Relaxed structures from a DFT study of Ti on Mo's site at the 1/2⟨111⟩ screw dislocation in Mo (Im-3m)

They can include metastable forms and reference structures, such as a clean host or a free molecule. Learned potentials proposed many of the starting structures, and made any amorphous part.

The defect in the dipole's cell (Mo692Ti), relaxed in PBEsol with the first 510 atoms held:
693
Lattice="26.8772 -24.396 1.3538 26.8772 24.396 -1.3538 0 0 8.1315" pbc="T T T"
Mo 27.551 21.079 -1.038
Mo 37.763 12.198 -0.619
Mo 18.612 9.994 -0.378
Mo 33.944 9.976 -0.445
Mo 33.944 14.419 -0.445
Mo 18.619 5.584 -0.28
Mo 22.465 7.778 -0.258
Mo 30.125 7.75 -0.296
Mo 26.304 9.98 -0.275
Mo 22.466 12.197 -0.3
Mo 30.128 12.197 -0.337
Mo 26.304 14.414 -0.275
Mo 22.464 16.616 -0.258
Mo 30.125 16.645 -0.294
Mo 30.104 3.303 -0.164
Mo 26.291 5.543 -0.197
Mo 26.291 18.851 -0.195
Mo 30.104 21.093 -0.162
Mo 18.591 1.157 -0.052
Mo 9.552 3.385 -0.087
Mo 22.445 3.35 -0.132
Mo 26.25 1.105 -0.048
Mo 26.25 23.29 -0.046
Mo 9.573 7.785 0.066
Mo 18.54 -3.298 0.217
Mo 14.756 -1.093 0.219
Mo 40.31 7.77 0.152
Mo 13.46 5.582 0.335
Mo 13.452 9.99 0.295
Mo 36.489 9.981 0.348
Mo 36.489 14.414 0.348
Mo 4.481 -1.073 0.375
Mo 50.574 -1.123 0.409
Mo 14.707 -5.544 0.492
Mo 8.275 1.167 0.533
Mo 17.328 7.789 0.514
Mo 32.672 7.75 0.537
Mo 32.672 12.197 0.495
Mo 32.671 16.646 0.538
Mo 4.43 3.369 0.609
Mo 21.183 9.991 0.593
Mo 28.854 9.975 0.601
Mo 25.027 12.197 0.622
Mo 21.183 14.403 0.593
Mo 28.854 14.42 0.602
Mo 10.887 -7.77 0.749
Mo 13.476 1.164 0.683
Mo 17.332 3.379 0.684
Mo 28.844 5.531 0.683
Mo 46.68 5.524 0.719
Mo 21.181 5.573 0.682
Mo 25.023 7.767 0.661
Mo 25.022 16.627 0.661
Mo 28.843 18.864 0.685
Mo 10.882 -3.336 0.824
Mo 28.804 1.088 0.845
Mo 24.998 3.333 0.777
Mo 8.274 5.585 0.841
Mo 24.997 21.062 0.779
Mo 24.946 -1.106 0.948
Mo 21.143 1.14 0.86
Mo 42.856 7.758 0.922
Mo 7.066 -5.528 0.996
Mo 17.288 -1.068 1.019
Mo 24.905 -18.852 1.096
Mo 24.905 -5.544 1.097
Mo 21.092 -3.304 1.065
Mo 12.16 3.405 1.129
Mo 12.16 7.783 1.13
Mo 39.037 9.986 1.128
Mo 32.578 -18.811 1.182
Mo 21.071 -16.646 1.194
Mo 28.732 -16.617 1.158
Mo 24.893 -14.415 1.175
Mo 21.069 -12.198 1.237
Mo 28.731 -12.198 1.2
Mo 24.893 -9.98 1.175
Mo 21.071 -7.75 1.196
Mo 28.732 -7.779 1.159
Mo 7.031 -1.067 1.238
Mo 17.253 -14.42 1.345
Mo 32.585 -14.402 1.279
Mo 17.252 -9.977 1.346
Mo 17.254 -5.528 1.26
Mo 35.217 7.758 1.334
Mo 16.033 9.992 1.327
Mo 35.216 12.198 1.302
Mo 35.217 16.638 1.335
Mo 13.438 -3.337 1.432
Mo 3.176 1.141 1.397
Mo 49.269 1.088 1.41
Mo 16.046 5.584 1.418
Mo 31.4 9.973 1.448
Mo 31.4 14.422 1.449
Mo 13.434 -12.198 1.52
Mo 13.433 -7.771 1.506
Mo 31.394 5.524 1.536
Mo 19.9 7.787 1.502
Mo 23.747 9.985 1.53
Mo 19.897 12.197 1.456
Mo 27.58 12.197 1.513
Mo 23.747 14.409 1.53
Mo 31.394 18.871 1.538
Mo 10.846 1.166 1.581
Mo 6.988 3.379 1.576
Mo 19.891 3.368 1.649
Mo 23.737 5.558 1.61
Mo 27.576 7.757 1.552
Mo 27.576 16.637 1.553
Mo 23.736 18.836 1.611
Mo 16.045 1.166 1.726
Mo 27.551 3.316 1.671
Mo 27.551 21.079 1.672
Mo 27.5 -23.273 1.845
Mo 9.613 -5.544 1.763
Mo 27.5 -1.123 1.845
Mo 23.697 1.122 1.766
Mo 23.645 -21.079 1.938
Mo 23.645 -3.317 1.94
Mo 19.838 -1.074 1.882
Mo 10.861 5.582 1.923
Mo 41.585 9.981 1.909
Mo 27.46 -18.837 2
Mo 27.46 -5.559 2.001
Mo 5.78 -3.297 2.04
Mo 9.564 -1.092 2.039
Mo 23.621 -16.638 2.058
Mo 31.297 -16.608 2.109
Mo 27.449 -14.409 2.081
Mo 23.616 -12.198 2.098
Mo 27.449 -9.986 2.081
Mo 23.62 -7.758 2.059
Mo 19.802 -5.525 2.075
Mo 15.989 -3.308 2.129
Mo 37.763 7.77 2.105
Mo 37.763 12.198 2.091
Mo 19.796 -14.423 2.162
Mo 31.3 -12.198 2.155
Mo 19.796 -9.974 2.163
Mo 1.927 -1.089 2.201
Mo 14.747 7.785 2.193
Mo 35.164 -14.403 2.285
Mo 15.981 -12.198 2.309
Mo 15.98 -7.759 2.277
Mo 51.823 1.105 2.303
Mo 5.729 1.157 2.31
Mo 14.768 3.384 2.347
Mo 18.612 9.994 2.332
Mo 33.944 9.976 2.265
Mo 33.944 14.419 2.266
Mo 47.969 3.303 2.419
Mo 18.619 5.584 2.431
Mo 30.125 7.75 2.415
Mo 26.304 9.98 2.436
Mo 22.466 12.197 2.411
Mo 30.128 12.197 2.373
Mo 26.304 14.414 2.436
Mo 30.125 16.645 2.417
Mo 12.16 -9.986 2.483
Mo 12.16 -5.555 2.483
Mo 12.159 -1.109 2.486
Mo 30.104 3.303 2.546
Mo 26.291 5.543 2.514
Mo 22.465 7.778 2.452
Mo 22.464 16.616 2.452
Mo 26.291 18.851 2.515
Mo 30.104 21.093 2.549
Mo 9.552 3.385 2.624
Mo 22.445 3.35 2.579
Mo 26.25 1.105 2.663
Mo 18.591 1.157 2.659
Mo 26.25 23.29 2.665
Mo 26.199 -21.062 2.832
Mo 8.331 -3.307 2.838
Mo 26.198 -3.333 2.834
Mo 22.392 -1.089 2.766
Mo 9.573 7.785 2.777
Mo 22.353 -18.865 2.926
Mo 30.016 -18.822 2.929
Mo 26.174 -16.628 2.949
Mo 26.174 -7.768 2.95
Mo 22.352 -5.531 2.928
Mo 18.54 -3.298 2.928
Mo 14.756 -1.093 2.93
Mo 40.31 7.77 2.862
Mo 22.342 -14.42 3.009
Mo 30.013 -14.404 3.018
Mo 26.17 -12.198 2.989
Mo 22.342 -9.975 3.01
Mo 30.013 -9.992 3.018
Mo 13.46 5.582 3.046
Mo 13.452 9.99 3.005
Mo 18.525 -16.647 3.072
Mo 33.869 -16.606 3.099
Mo 18.525 -12.198 3.116
Mo 18.525 -7.75 3.074
Mo 4.481 -1.073 3.086
Mo 50.574 -1.123 3.12
Mo 36.489 9.981 3.058
Mo 36.489 14.414 3.059
Mo 14.707 -5.544 3.203
Mo 8.275 1.167 3.243
Mo 17.328 7.789 3.224
Mo 32.672 7.75 3.247
Mo 32.672 12.197 3.205
Mo 32.671 16.646 3.249
Mo 37.745 -14.406 3.317
Mo 14.708 -9.982 3.263
Mo 4.43 3.369 3.32
Mo 21.183 9.991 3.303
Mo 28.854 9.975 3.312
Mo 25.027 12.197 3.332
Mo 21.183 14.403 3.303
Mo 28.854 14.42 3.313
Mo 13.476 1.164 3.394
Mo 17.332 3.379 3.394
Mo 28.844 5.531 3.393
Mo 46.68 5.524 3.429
Mo 21.181 5.573 3.393
Mo 25.023 7.767 3.371
Mo 25.022 16.627 3.372
Mo 28.844 18.864 3.396
Mo 10.887 -7.77 3.459
Mo 10.882 -3.336 3.535
Mo 24.998 3.333 3.488
Mo 24.997 21.062 3.489
Mo 21.143 1.14 3.571
Mo 28.804 1.088 3.556
Mo 8.274 5.585 3.552
Mo 42.856 7.758 3.633
Mo 28.753 -21.045 3.743
Mo 7.066 -5.528 3.707
Mo 17.288 -1.068 3.73
Mo 24.946 -1.106 3.658
Mo 24.905 -18.852 3.806
Mo 24.905 -5.544 3.808
Mo 21.092 -3.304 3.775
Mo 12.16 3.405 3.839
Mo 12.16 7.783 3.84
Mo 39.037 9.986 3.839
Mo 32.578 -18.811 3.893
Mo 21.071 -16.646 3.905
Mo 28.732 -16.617 3.869
Mo 24.893 -14.415 3.885
Mo 21.069 -12.198 3.948
Mo 28.731 -12.198 3.911
Mo 24.893 -9.98 3.886
Mo 21.071 -7.75 3.906
Mo 28.732 -7.779 3.869
Mo 7.031 -1.067 3.949
Mo 32.585 -14.402 3.989
Mo 17.254 -5.528 3.97
Mo 35.217 7.758 4.045
Mo 16.033 9.992 4.037
Mo 35.216 12.198 4.013
Mo 35.217 16.638 4.045
Mo 17.253 -14.42 4.055
Mo 17.253 -9.977 4.056
Mo 13.438 -3.337 4.143
Mo 3.176 1.141 4.108
Mo 49.269 1.088 4.12
Mo 16.046 5.584 4.129
Mo 13.434 -12.198 4.23
Mo 13.433 -7.771 4.217
Mo 31.394 5.524 4.246
Mo 19.9 7.787 4.213
Mo 23.747 9.985 4.24
Mo 31.4 9.973 4.158
Mo 19.897 12.197 4.166
Mo 27.58 12.197 4.223
Mo 23.747 14.409 4.24
Mo 31.4 14.422 4.159
Mo 31.394 18.871 4.248
Mo 10.846 1.166 4.292
Mo 6.988 3.379 4.286
Mo 23.737 5.558 4.321
Mo 27.576 7.757 4.262
Mo 27.576 16.637 4.264
Mo 23.736 18.836 4.321
Mo 16.045 1.166 4.437
Mo 27.551 3.316 4.381
Mo 19.891 3.368 4.359
Mo 27.551 21.079 4.383
Mo 9.613 -5.544 4.473
Mo 23.697 1.122 4.476
Mo 27.5 -23.273 4.556
Mo 23.645 -21.079 4.649
Mo 19.838 -1.074 4.593
Mo 27.5 -1.123 4.556
Mo 10.861 5.582 4.634
Mo 41.585 9.981 4.619
Mo 27.46 -18.837 4.71
Mo 27.46 -5.559 4.711
Mo 23.645 -3.317 4.651
Mo 9.564 -1.092 4.749
Mo 23.621 -16.638 4.768
Mo 31.297 -16.608 4.82
Mo 27.449 -14.409 4.792
Mo 23.616 -12.198 4.809
Mo 27.449 -9.986 4.792
Mo 23.62 -7.758 4.77
Mo 19.802 -5.525 4.785
Mo 5.78 -3.298 4.751
Mo 15.989 -3.308 4.839
Mo 37.763 7.77 4.815
Mo 37.763 12.198 4.802
Mo 19.796 -14.423 4.873
Mo 31.3 -12.198 4.865
Mo 19.796 -9.974 4.874
Mo 1.927 -1.089 4.911
Mo 14.747 7.785 4.903
Mo 35.164 -14.403 4.996
Mo 15.981 -12.198 5.019
Mo 15.98 -7.759 4.987
Mo 51.823 1.105 5.013
Mo 5.729 1.157 5.021
Mo 18.612 9.994 5.043
Mo 33.944 9.976 4.976
Mo 33.944 14.419 4.976
Mo 47.969 3.303 5.129
Mo 14.768 3.384 5.058
Mo 18.619 5.584 5.141
Mo 30.125 7.75 5.125
Mo 26.304 9.98 5.146
Mo 22.466 12.197 5.121
Mo 30.128 12.197 5.084
Mo 26.304 14.414 5.146
Mo 30.125 16.645 5.127
Mo 12.16 -9.986 5.193
Mo 12.16 -5.555 5.193
Mo 12.159 -1.109 5.196
Mo 26.291 5.543 5.224
Mo 22.465 7.778 5.163
Mo 22.464 16.616 5.163
Mo 26.291 18.851 5.226
Mo 30.104 3.303 5.257
Mo 9.552 3.385 5.334
Mo 22.445 3.35 5.289
Mo 30.104 21.093 5.259
Mo 26.25 1.105 5.373
Mo 18.591 1.157 5.369
Mo 26.25 23.29 5.375
Mo 26.199 -21.062 5.543
Mo 8.331 -3.307 5.549
Mo 26.198 -3.333 5.544
Mo 22.392 -1.089 5.476
Mo 9.573 7.785 5.487
Mo 22.353 -18.865 5.636
Mo 30.016 -18.822 5.64
Mo 22.352 -5.531 5.639
Mo 18.54 -3.298 5.638
Mo 14.756 -1.093 5.64
Mo 40.31 7.77 5.573
Mo 26.174 -16.628 5.66
Mo 22.342 -14.42 5.719
Mo 30.013 -14.404 5.729
Mo 26.17 -12.198 5.7
Mo 22.342 -9.975 5.72
Mo 30.013 -9.992 5.729
Mo 26.174 -7.768 5.661
Mo 13.452 9.99 5.716
Mo 18.525 -16.647 5.783
Mo 33.869 -16.606 5.809
Mo 18.525 -12.198 5.827
Mo 18.525 -7.75 5.785
Mo 4.481 -1.073 5.796
Mo 50.574 -1.123 5.83
Mo 13.46 5.582 5.756
Mo 36.489 9.981 5.769
Mo 36.489 14.414 5.769
Mo 14.707 -5.544 5.913
Mo 17.328 7.789 5.935
Mo 32.672 12.197 5.916
Mo 37.745 -14.406 6.027
Mo 14.708 -9.982 5.973
Mo 8.275 1.167 5.954
Mo 4.43 3.369 6.03
Mo 32.672 7.75 5.958
Mo 21.183 9.991 6.014
Mo 28.854 9.975 6.022
Mo 25.027 12.197 6.043
Mo 21.183 14.403 6.014
Mo 28.854 14.42 6.024
Mo 32.671 16.646 5.96
Mo 13.476 1.164 6.105
Mo 17.332 3.379 6.105
Mo 28.844 5.531 6.104
Mo 46.68 5.524 6.14
Mo 21.181 5.573 6.103
Mo 25.023 7.767 6.082
Mo 25.022 16.627 6.083
Mo 28.844 18.864 6.107
Mo 10.887 -7.77 6.17
Mo 10.882 -3.336 6.245
Mo 24.998 3.333 6.198
Mo 24.997 21.062 6.2
Mo 21.143 1.14 6.281
Mo 28.804 1.088 6.266
Mo 8.274 5.585 6.262
Mo 42.856 7.758 6.343
Mo 7.066 -5.528 6.417
Mo 17.288 -1.068 6.44
Mo 24.946 -1.106 6.369
Mo 28.753 -21.045 6.454
Mo 24.905 -18.852 6.517
Mo 24.905 -5.544 6.518
Mo 21.092 -3.304 6.486
Mo 39.037 9.986 6.549
Mo 32.578 -18.811 6.603
Mo 21.071 -16.646 6.615
Mo 28.732 -16.617 6.579
Mo 24.893 -14.415 6.596
Mo 28.731 -12.198 6.621
Mo 24.893 -9.98 6.596
Mo 21.071 -7.75 6.617
Mo 28.732 -7.779 6.58
Mo 12.16 3.405 6.55
Mo 12.16 7.783 6.551
Mo 32.585 -14.402 6.7
Mo 21.069 -12.198 6.658
Mo 17.254 -5.528 6.681
Mo 7.031 -1.067 6.659
Mo 16.033 9.992 6.748
Mo 35.216 12.198 6.724
Mo 17.253 -14.42 6.766
Mo 17.253 -9.977 6.767
Mo 3.176 1.141 6.819
Mo 49.269 1.088 6.83
Mo 16.046 5.584 6.839
Mo 35.217 7.758 6.756
Mo 35.217 16.638 6.756
Mo 13.434 -12.198 6.941
Mo 13.433 -7.771 6.927
Mo 13.438 -3.337 6.854
Mo 19.9 7.787 6.924
Mo 31.4 9.973 6.869
Mo 19.897 12.197 6.877
Mo 27.58 12.197 6.934
Mo 31.4 14.422 6.87
Mo 10.846 1.166 7.003
Mo 6.988 3.379 6.997
Mo 31.394 5.524 6.957
Mo 23.737 5.558 7.032
Mo 27.576 7.757 6.973
Mo 23.747 9.985 6.951
Mo 23.747 14.409 6.951
Mo 27.576 16.637 6.974
Mo 23.736 18.836 7.032
Mo 31.394 18.871 6.959
Mo 16.045 1.166 7.148
Mo 27.551 3.316 7.092
Mo 19.891 3.368 7.07
Mo 9.613 -5.544 7.184
Mo 23.697 1.122 7.187
Mo 27.5 -23.273 7.266
Mo 19.838 -1.074 7.304
Mo 27.5 -1.123 7.266
Mo 10.861 5.582 7.345
Mo 41.585 9.981 7.329
Mo 23.645 -21.079 7.359
Mo 27.46 -18.837 7.421
Mo 27.46 -5.559 7.421
Mo 23.645 -3.317 7.361
Mo 23.621 -16.638 7.479
Mo 31.297 -16.608 7.53
Mo 27.449 -14.409 7.502
Mo 23.616 -12.198 7.519
Mo 27.449 -9.986 7.502
Mo 23.62 -7.758 7.48
Mo 19.802 -5.525 7.496
Mo 5.78 -3.297 7.462
Mo 15.989 -3.308 7.55
Mo 9.564 -1.092 7.46
Mo 37.763 7.77 7.526
Mo 19.796 -14.423 7.583
Mo 31.3 -12.198 7.575
Mo 19.796 -9.974 7.584
Mo 1.927 -1.089 7.622
Mo 14.747 7.785 7.614
Mo 35.164 -14.403 7.705
Mo 15.981 -12.198 7.729
Mo 15.98 -7.759 7.698
Mo 51.823 1.105 7.724
Mo 5.729 1.157 7.732
Mo 47.969 3.303 7.84
Mo 14.768 3.384 7.769
Mo 12.16 -9.986 7.904
Mo 12.16 -5.555 7.904
Mo 12.159 -1.109 7.907
Mo 22.392 -1.089 8.187
Mo 26.199 -21.062 8.253
Mo 22.353 -18.865 8.346
Mo 22.352 -5.531 8.349
Mo 8.33 -3.307 8.26
Mo 26.198 -3.333 8.254
Mo 30.016 -18.822 8.35
Mo 26.174 -16.628 8.37
Mo 22.342 -14.42 8.429
Mo 30.013 -14.404 8.439
Mo 26.17 -12.198 8.41
Mo 22.342 -9.975 8.43
Mo 30.013 -9.992 8.439
Mo 26.174 -7.768 8.371
Mo 18.525 -16.647 8.493
Mo 33.869 -16.606 8.519
Mo 18.525 -12.198 8.537
Mo 18.525 -7.75 8.495
Mo 37.745 -14.406 8.737
Mo 14.708 -9.982 8.684
Mo 28.753 -21.045 9.164
Mo 14.741 12.198 -0.549
Mo 18.611 14.401 -0.378
Mo 44.131 5.528 -0.096
Mo 40.316 3.337 0.076
Mo 33.86 -3.38 0.22
Mo 37.716 -1.158 0.236
Mo 46.765 -3.369 0.292
Mo 42.922 -1.168 0.366
Mo 36.49 5.543 0.408
Mo 46.715 1.072 0.525
Mo 17.321 12.197 0.467
Mo 37.745 -9.988 0.605
Mo 37.738 -5.586 0.569
Mo 36.448 1.085 0.675
Mo 32.656 3.297 0.683
Mo 21.18 18.821 0.682
Mo 41.626 -7.786 0.839
Mo 42.866 3.305 0.772
Mo 28.752 -3.35 1.031
Mo 41.654 -3.387 0.993
Mo 32.605 -1.158 0.952
Mo 45.495 -5.585 1.073
Mo 39.049 1.112 1.125
Mo 39.037 5.555 1.129
Mo 32.577 -5.584 1.179
Mo 49.322 -3.351 1.222
Mo 32.585 -9.995 1.278
Mo 36.441 -3.385 1.254
Mo 45.467 -1.159 1.301
Mo 16.033 14.402 1.327
Mo 36.456 -12.197 1.449
Mo 36.452 -7.778 1.412
Mo 35.207 3.308 1.482
Mo 19.899 16.608 1.503
Mo 40.329 -9.99 1.649
Mo 41.634 1.09 1.577
Mo 45.417 3.297 1.57
Mo 40.337 -5.575 1.688
Mo 31.359 1.073 1.728
Mo 41.584 5.544 1.848
Mo 44.204 -7.791 1.868
Mo 35.149 -1.171 1.888
Mo 31.305 -3.369 1.963
Mo 44.205 -3.38 2.034
Mo 40.344 -1.186 2.004
Mo 31.297 -7.788 2.109
Mo 35.148 -5.582 2.19
Mo 48.021 -1.142 2.213
Mo 37.759 3.334 2.177
Mo 14.741 12.197 2.161
Mo 35.162 -9.994 2.284
Mo 18.612 14.4 2.332
Mo 44.165 1.067 2.373
Mo 33.944 5.526 2.351
Mo 39.037 -12.198 2.483
Mo 39.039 -7.783 2.483
Mo 39.039 -3.409 2.504
Mo 33.91 1.067 2.588
Mo 44.13 5.527 2.615
Mo 42.927 -5.589 2.777
Mo 30.053 -1.14 2.75
Mo 40.316 3.336 2.787
Mo 30.015 -5.574 2.928
Mo 33.864 -3.379 2.926
Mo 37.721 -1.163 2.937
Mo 46.768 -3.369 3.002
Mo 33.876 -12.197 3.143
Mo 33.87 -7.79 3.093
Mo 42.923 -1.164 3.08
Mo 36.49 5.544 3.118
Mo 46.715 1.073 3.236
Mo 17.321 12.197 3.179
Mo 37.744 -9.988 3.314
Mo 37.735 -5.583 3.274
Mo 36.441 1.092 3.386
Mo 32.656 3.297 3.394
Mo 21.181 18.821 3.393
Mo 41.624 -7.785 3.549
Mo 42.867 3.308 3.484
Mo 28.751 -3.35 3.742
Mo 41.651 -3.382 3.702
Mo 32.606 -1.159 3.664
Mo 45.494 -5.585 3.782
Mo 39.037 1.106 3.837
Mo 39.037 5.554 3.839
Mo 32.579 -5.584 3.891
Mo 49.322 -3.351 3.932
Mo 32.584 -9.995 3.989
Mo 36.423 -3.381 3.97
Mo 45.468 -1.159 4.009
Mo 16.034 14.401 4.037
Mo 36.449 -7.784 4.125
Mo 36.456 -12.199 4.161
Mo 35.207 3.308 4.192
Mo 19.899 16.607 4.212
Mo 41.634 1.091 4.287
Mo 45.418 3.297 4.281
Mo 40.329 -9.988 4.361
Mo 40.338 -5.584 4.401
Mo 31.359 1.073 4.438
Mo 44.204 -7.791 4.58
Mo 35.15 -1.163 4.592
Mo 41.583 5.544 4.559
Mo 31.305 -3.369 4.672
Mo 44.209 -3.379 4.747
Mo 40.35 -1.164 4.729
Mo 31.297 -7.788 4.818
Mo 35.146 -5.588 4.897
Mo 48.021 -1.141 4.925
Mo 37.758 3.337 4.888
Mo 14.741 12.198 4.872
Mo 35.163 -9.993 4.994
Mo 18.612 14.401 5.043
Mo 44.164 1.066 5.086
Mo 33.944 5.527 5.061
Mo 39.037 -12.198 5.192
Mo 39.034 -7.783 5.19
Mo 39.035 -3.407 5.172
Mo 33.908 1.068 5.301
Mo 44.13 5.526 5.326
Mo 42.925 -5.583 5.483
Mo 30.054 -1.141 5.461
Mo 40.315 3.334 5.499
Mo 30.016 -5.574 5.639
Mo 33.868 -3.38 5.639
Mo 46.768 -3.369 5.711
Mo 37.728 -1.181 5.659
Mo 33.869 -7.79 5.806
Mo 42.925 -1.172 5.784
Mo 36.49 5.544 5.828
Mo 33.876 -12.198 5.854
Mo 46.715 1.072 5.946
Mo 17.322 12.196 5.889
Mo 37.745 -9.99 6.026
Mo 37.736 -5.575 5.986
Mo 36.441 1.091 6.097
Mo 32.656 3.297 6.104
Mo 21.18 18.821 6.103
Mo 42.867 3.308 6.193
Mo 41.622 -7.779 6.261
Mo 41.633 -3.385 6.419
Mo 32.607 -1.158 6.373
Mo 45.496 -5.586 6.494
Mo 28.751 -3.35 6.453
Mo 39.025 1.113 6.547
Mo 39.036 5.555 6.549
Mo 32.578 -5.584 6.6
Mo 49.321 -3.351 6.643
Mo 32.585 -9.994 6.699
Mo 36.42 -3.387 6.68
Mo 45.469 -1.158 6.721
Mo 16.032 14.405 6.748
Mo 36.448 -7.785 6.835
Mo 36.456 -12.198 6.871
Mo 35.208 3.306 6.902
Mo 19.9 16.607 6.923
Mo 41.627 1.085 6.997
Mo 45.417 3.297 6.992
Mo 40.329 -9.989 7.07
Mo 40.335 -5.588 7.104
Mo 31.359 1.073 7.149
Mo 44.204 -7.789 7.288
Mo 35.151 -1.167 7.306
Mo 41.583 5.543 7.269
Mo 31.308 -3.369 7.382
Mo 40.355 -1.159 7.429
Mo 31.297 -7.788 7.529
Mo 44.214 -3.38 7.454
Mo 35.147 -5.585 7.61
Mo 48.021 -1.142 7.635
Mo 37.758 3.338 7.6
Mo 35.165 -9.991 7.705
Mo 44.163 1.065 7.794
Mo 33.943 5.527 7.772
Mo 39.037 -12.198 7.903
Mo 39.037 -7.785 7.903
Ti 39.036 -3.4 7.903
Mo 33.91 1.065 8.012
Mo 42.926 -5.586 8.195
Mo 30.054 -1.141 8.171
Mo 30.016 -5.574 8.349
Mo 33.87 -7.789 8.517
Mo 33.875 -12.199 8.564
